Relaxed structures: Bi(0001) on LaPO4(001) (monazite structure)

The metal film is strained to fit the substrate, and the learned potential PET-MAD placed it. DFT then relaxed the substrate's upper half and the film's two nearest planes, with the rest of the film rigid.

The interface (48 Bi, 24 La, 96 O and 24 P atoms), relaxed in r2SCAN+rVV10:
192
Lattice="6.4923 7.0669 0 -12.9846 7.0669 0 0 0 36.3033" pbc="T T F"
O -2.747 4.569 5.5
O 3.746 4.569 5.5
O -2.747 11.636 5.5
O -9.364 8.527 6.116
O -2.872 8.527 6.116
O 3.62 8.527 6.116
O -4.834 5.979 6.173
O 1.658 5.979 6.173
O -4.834 13.046 6.173
P -3.884 4.799 6.497
P 2.609 4.799 6.497
P -3.884 11.866 6.497
O -4.889 3.61 6.661
O 1.603 3.611 6.661
O -4.889 10.677 6.661
La -7.214 4.774 6.805
La -0.722 4.774 6.805
La -7.214 11.841 6.805
O -7.358 7.161 6.893
O -0.865 7.161 6.893
O 5.627 7.161 6.893
P -1.877 1.218 7.223
La -11.499 8.244 7.192
La -5.006 8.244 7.192
La 1.486 8.244 7.192
P -8.37 8.285 7.223
P -1.877 8.285 7.223
O -0.953 2.432 7.559
O -7.445 9.498 7.559
O -0.953 9.498 7.559
O -3.091 5.051 7.824
O 3.401 5.051 7.824
O -3.092 12.118 7.824
O -9.191 7.98 8.509
O -2.699 7.98 8.509
O 3.793 7.98 8.509
O -5.349 6.437 8.881
O 1.144 6.437 8.881
O -5.349 13.504 8.881
O 1.175 2.118 9.419
O -7.199 4.799 9.354
O -0.707 4.799 9.354
O -5.318 9.185 9.419
O 1.175 9.185 9.419
O -7.199 11.866 9.354
P -6.325 5.946 9.961
P 0.167 5.946 9.961
P -6.325 13.013 9.961
La -9.619 5.952 10.063
La -3.127 5.952 10.063
La 3.365 5.951 10.063
O -3.387 3.492 10.309
O 3.105 3.492 10.309
O -3.387 10.559 10.309
La -1.141 2.402 10.437
O -7.325 7.019 10.408
O -0.832 7.019 10.408
O 5.66 7.019 10.408
La -7.633 9.469 10.437
La -1.141 9.469 10.437
P 2.076 2.398 10.63
P -4.416 9.465 10.63
P 2.076 9.465 10.63
O -5.423 5.467 11.097
O 1.07 5.467 11.097
O -10.082 8.242 11.101
O -3.589 8.242 11.101
O 2.903 8.242 11.101
O -5.423 12.534 11.097
O 1.098 2.762 11.758
O -5.395 9.829 11.758
O 1.098 9.829 11.758
O -7.844 4.321 12.059
O -1.353 4.322 12.07
O -7.845 11.391 12.066
O -1.347 1.605 12.745
O -9.663 5.894 12.727
O -3.177 5.889 12.738
O 3.318 5.895 12.737
O -7.835 8.663 12.733
O -1.336 8.67 12.747
P -2.335 4.671 13.203
P 4.159 4.676 13.201
P -2.332 11.742 13.193
La -5.616 4.663 13.402
La 0.875 4.665 13.406
O -12.429 7.126 13.444
O -5.928 7.121 13.442
La -5.615 11.739 13.401
O -3.36 3.572 13.524
O 3.133 3.576 13.519
O 0.561 7.119 13.455
O -3.357 10.644 13.516
La -10.136 8.185 13.773
La -3.637 8.182 13.768
La 2.853 8.184 13.786
P -0.445 1.135 13.888
P -6.933 8.197 13.875
P -0.439 8.198 13.893
O -7.921 4.962 14.402
O -1.438 4.957 14.416
O -7.926 12.027 14.412
O 0.421 2.285 14.494
O 0.432 9.344 14.502
O -6.068 9.352 14.476
O -7.91 7.708 14.954
O -1.426 7.709 14.965
O 5.064 7.706 14.961
O 2.444 6.149 15.345
O -10.555 6.155 15.321
O -4.047 6.148 15.356
O -3.698 2.023 16.048
O -10.192 9.084 16.016
O -3.71 9.076 15.997
O -5.801 4.646 16.322
O 0.687 4.648 16.313
O -5.805 11.724 16.309
La -8.213 5.894 16.647
P -4.875 5.862 16.643
P 1.612 5.866 16.63
P -4.873 12.94 16.616
La -1.744 5.904 16.654
La 4.753 5.904 16.657
O -12.373 7.001 16.948
O 0.597 6.998 16.926
O -5.882 6.995 16.955
La -6.072 9.38 17.039
La 0.45 2.32 17.103
La 0.435 9.373 17.094
O -8.361 10.531 17.103
O -1.865 10.525 17.068
O -1.888 3.48 17.164
P -2.871 2.281 17.343
P -9.356 9.343 17.305
P -2.887 9.369 17.286
O -8.404 8.165 17.626
O -1.908 1.113 17.663
O -10.355 5.647 17.718
O 2.601 5.645 17.75
O -1.974 8.181 17.669
O -3.884 5.632 17.76
O -3.996 9.693 18.292
O -3.978 2.497 18.386
O -10.44 9.588 18.352
Bi -7.345 5.02 20.742
Bi 0.681 3.23 20.794
Bi -3.193 4.131 20.78
Bi 4.109 6.714 20.79
Bi -0.036 7.646 20.779
Bi -8.009 9.434 20.848
Bi -4.955 12.89 20.764
Bi -4.115 8.39 20.926
Bi -5.622 3.139 22.339
Bi -10.505 8.408 22.294
Bi 1.687 5.763 22.355
Bi -3.209 11.039 22.37
Bi -1.619 2.185 22.472
Bi -2.317 6.593 22.519
Bi -6.505 7.443 22.549
Bi -7.248 11.938 22.541
Bi 0.005 0.006 25.033
Bi 3.251 3.539 25.033
Bi -0.806 4.423 25.033
Bi -4.864 5.306 25.033
Bi -8.922 6.189 25.033
Bi 2.44 7.956 25.033
Bi -1.618 8.84 25.033
Bi -5.676 9.723 25.033
Bi 0.817 2.656 26.645
Bi -3.241 3.539 26.645
Bi -7.299 4.423 26.645
Bi 4.063 6.19 26.645
Bi 0.005 7.073 26.645
Bi -4.052 7.956 26.645
Bi -8.11 8.84 26.645
Bi -4.864 12.373 26.645
Bi -1.618 1.773 29.044
Bi 1.628 5.306 29.044
Bi -2.429 6.189 29.044
Bi -6.487 7.073 29.044
Bi -10.545 7.956 29.044
Bi 0.817 9.723 29.044
Bi -3.241 10.606 29.044
Bi -7.299 11.49 29.044
Bi 0.005 0.006 30.657
Bi 3.251 3.539 30.657
Bi -0.806 4.423 30.657
Bi -4.864 5.306 30.657
Bi -8.922 6.189 30.657
Bi 2.44 7.956 30.657
Bi -1.618 8.84 30.657
Bi -5.676 9.723 30.657

The strained film alone (48 Bi atoms), relaxed in r2SCAN+rVV10:
48
Lattice="6.4923 7.0669 0 -12.9846 7.0669 0 0 0 36.3033" pbc="T T F"
Bi 0.763 3.197 20.843
Bi -3.261 4.089 20.831
Bi -7.331 4.974 20.818
Bi 4.048 6.722 20.825
Bi -0.034 7.616 20.829
Bi -8.111 9.402 20.843
Bi -4.909 12.908 20.838
Bi -4.096 8.468 20.865
Bi -5.642 3.091 22.439
Bi 1.667 5.74 22.444
Bi -10.5 8.389 22.442
Bi -3.203 11.033 22.45
Bi -1.602 2.191 22.468
Bi -2.383 6.606 22.482
Bi -6.474 7.484 22.486
Bi -7.268 11.928 22.491
Bi 0.005 0.006 25.033
Bi 3.251 3.539 25.033
Bi -0.806 4.423 25.033
Bi -4.864 5.306 25.033
Bi -8.922 6.189 25.033
Bi 2.44 7.956 25.033
Bi -1.618 8.84 25.033
Bi -5.676 9.723 25.033
Bi 0.817 2.656 26.645
Bi -3.241 3.539 26.645
Bi -7.299 4.423 26.645
Bi 4.063 6.19 26.645
Bi 0.005 7.073 26.645
Bi -4.052 7.956 26.645
Bi -8.11 8.84 26.645
Bi -4.864 12.373 26.645
Bi -1.618 1.773 29.044
Bi 1.628 5.306 29.044
Bi -2.429 6.189 29.044
Bi -6.487 7.073 29.044
Bi -10.545 7.956 29.044
Bi 0.817 9.723 29.044
Bi -3.241 10.606 29.044
Bi -7.299 11.49 29.044
Bi 0.005 0.006 30.657
Bi 3.251 3.539 30.657
Bi -0.806 4.423 30.657
Bi -4.864 5.306 30.657
Bi -8.922 6.189 30.657
Bi 2.44 7.956 30.657
Bi -1.618 8.84 30.657
Bi -5.676 9.723 30.657

The substrate's slab alone (24 La, 96 O and 24 P atoms), relaxed in r2SCAN+rVV10:
144
Lattice="6.4923 7.0669 0 -12.9846 7.0669 0 0 0 36.3033" pbc="T T F"
O -2.747 4.569 5.5
O 3.746 4.569 5.5
O -2.747 11.636 5.5
O -9.364 8.527 6.116
O -2.872 8.527 6.116
O 3.62 8.527 6.116
O -4.834 5.979 6.173
O 1.658 5.979 6.173
O -4.834 13.046 6.173
P -3.884 4.799 6.497
P 2.609 4.799 6.497
P -3.884 11.866 6.497
O -4.889 3.61 6.661
O 1.603 3.611 6.661
O -4.889 10.677 6.661
La -7.214 4.774 6.805
La -0.722 4.774 6.805
La -7.214 11.841 6.805
O -7.358 7.161 6.893
O -0.865 7.161 6.893
O 5.627 7.161 6.893
P -1.877 1.218 7.223
La -11.499 8.244 7.192
La -5.006 8.244 7.192
La 1.486 8.244 7.192
P -8.37 8.285 7.223
P -1.877 8.285 7.223
O -0.953 2.432 7.559
O -7.445 9.498 7.559
O -0.953 9.498 7.559
O -3.091 5.051 7.824
O 3.401 5.051 7.824
O -3.092 12.118 7.824
O -9.191 7.98 8.509
O -2.699 7.98 8.509
O 3.793 7.98 8.509
O -5.349 6.437 8.881
O 1.144 6.437 8.881
O -5.349 13.504 8.881
O 1.175 2.118 9.419
O -7.199 4.799 9.354
O -0.707 4.799 9.354
O -5.318 9.185 9.419
O 1.175 9.185 9.419
O -7.199 11.866 9.354
P -6.325 5.946 9.961
P 0.167 5.946 9.961
P -6.325 13.013 9.961
La -9.619 5.952 10.063
La -3.127 5.952 10.063
La 3.365 5.951 10.063
O -3.387 3.492 10.309
O 3.105 3.492 10.309
O -3.387 10.559 10.309
La -1.141 2.402 10.437
O -7.325 7.019 10.408
O -0.832 7.019 10.408
O 5.66 7.019 10.408
La -7.633 9.469 10.437
La -1.141 9.469 10.437
P 2.076 2.398 10.63
P -4.416 9.465 10.63
P 2.076 9.465 10.63
O -5.423 5.467 11.097
O 1.07 5.467 11.097
O -10.082 8.242 11.101
O -3.589 8.242 11.101
O 2.903 8.242 11.101
O -5.423 12.534 11.097
O 1.098 2.762 11.758
O -5.395 9.829 11.758
O 1.098 9.829 11.758
O -7.844 4.323 12.058
O -1.351 4.323 12.058
O -7.844 11.39 12.058
O -1.346 1.603 12.74
O -9.665 5.891 12.727
O -3.172 5.891 12.727
O 3.32 5.891 12.727
O -7.838 8.67 12.74
O -1.346 8.67 12.74
P -2.336 4.67 13.189
P 4.156 4.67 13.189
P -2.336 11.737 13.189
La -5.614 4.667 13.399
La 0.878 4.667 13.399
O -12.429 7.116 13.425
O -5.936 7.116 13.425
O 0.556 7.116 13.425
La -5.614 11.733 13.399
O -3.362 3.571 13.507
O 3.13 3.571 13.507
O -3.362 10.638 13.507
La -10.134 8.183 13.771
La -3.642 8.183 13.771
La 2.85 8.183 13.771
P -0.443 1.122 13.874
P -6.935 8.189 13.874
P -0.443 8.189 13.874
O -7.933 4.95 14.404
O -1.441 4.95 14.404
O -7.933 12.017 14.404
O 0.431 2.269 14.482
O -6.061 9.336 14.482
O 0.431 9.336 14.482
O -7.912 7.699 14.953
O -1.42 7.699 14.953
O 5.072 7.699 14.953
O -10.567 6.146 15.322
O -4.074 6.146 15.322
O 2.418 6.146 15.322
O -3.682 2.013 16.009
O -10.175 9.079 16.009
O -3.682 9.079 16.009
O -5.819 4.631 16.28
O 0.674 4.631 16.28
O -5.819 11.698 16.28
P -4.895 5.846 16.611
P 1.598 5.846 16.611
La -8.257 5.887 16.637
La -1.765 5.887 16.637
La 4.728 5.887 16.637
P -4.895 12.913 16.611
O -12.4 6.97 16.937
O -5.908 6.97 16.937
O 0.585 6.97 16.937
La 0.437 2.29 17.027
La -6.056 9.357 17.027
La 0.437 9.357 17.027
O -1.888 3.455 17.17
O -8.38 10.522 17.17
O -1.888 10.522 17.17
P -2.892 2.265 17.336
P -9.384 9.332 17.336
P -2.892 9.332 17.336
O -1.939 1.086 17.659
O -3.898 5.61 17.717
O 2.594 5.61 17.717
O -8.431 8.153 17.659
O -1.939 8.153 17.659
O -3.898 12.677 17.717
O -4.028 2.493 18.332
O -10.52 9.56 18.332
O -4.028 9.56 18.332

The strained film alone (48 Bi atoms), relaxed in r2SCAN+rVV10:
48
Lattice="6.4923 7.0669 0 -12.9846 7.0669 0 0 0 36.3033" pbc="T T F"
Bi 0.783 3.711 20.039
Bi -3.275 4.595 20.039
Bi -7.333 5.478 20.039
Bi -11.39 6.361 20.039
Bi 4.029 7.245 20.039
Bi -0.029 8.128 20.039
Bi -4.087 9.011 20.039
Bi -8.144 9.895 20.039
Bi -1.591 2.719 21.666
Bi -5.648 3.603 21.666
Bi 1.656 6.253 21.666
Bi -2.402 7.136 21.666
Bi -6.46 8.019 21.666
Bi -10.517 8.903 21.666
Bi -3.214 11.553 21.666
Bi -7.271 12.436 21.666
Bi 0.051 0.406 24.304
Bi 3.298 3.94 24.304
Bi -0.76 4.823 24.304
Bi -4.818 5.707 24.304
Bi -8.876 6.59 24.304
Bi 2.486 8.357 24.304
Bi -1.572 9.24 24.304
Bi -5.629 10.123 24.304
Bi 0.863 3.057 25.917
Bi -3.195 3.94 25.917
Bi -7.252 4.823 25.917
Bi 4.109 6.59 25.917
Bi 0.051 7.473 25.917
Bi -4.006 8.357 25.917
Bi -8.064 9.24 25.917
Bi -4.818 12.774 25.917
Bi -1.572 2.173 28.315
Bi 1.674 5.707 28.315
Bi -2.383 6.59 28.315
Bi -6.441 7.473 28.315
Bi -10.499 8.357 28.315
Bi 0.863 10.123 28.315
Bi -3.195 11.007 28.315
Bi -7.252 11.89 28.315
Bi 0.051 0.406 29.928
Bi 3.298 3.94 29.928
Bi -0.76 4.823 29.928
Bi -4.818 5.707 29.928
Bi -8.876 6.59 29.928
Bi 2.486 8.357 29.928
Bi -1.572 9.24 29.928
Bi -5.629 10.123 29.928
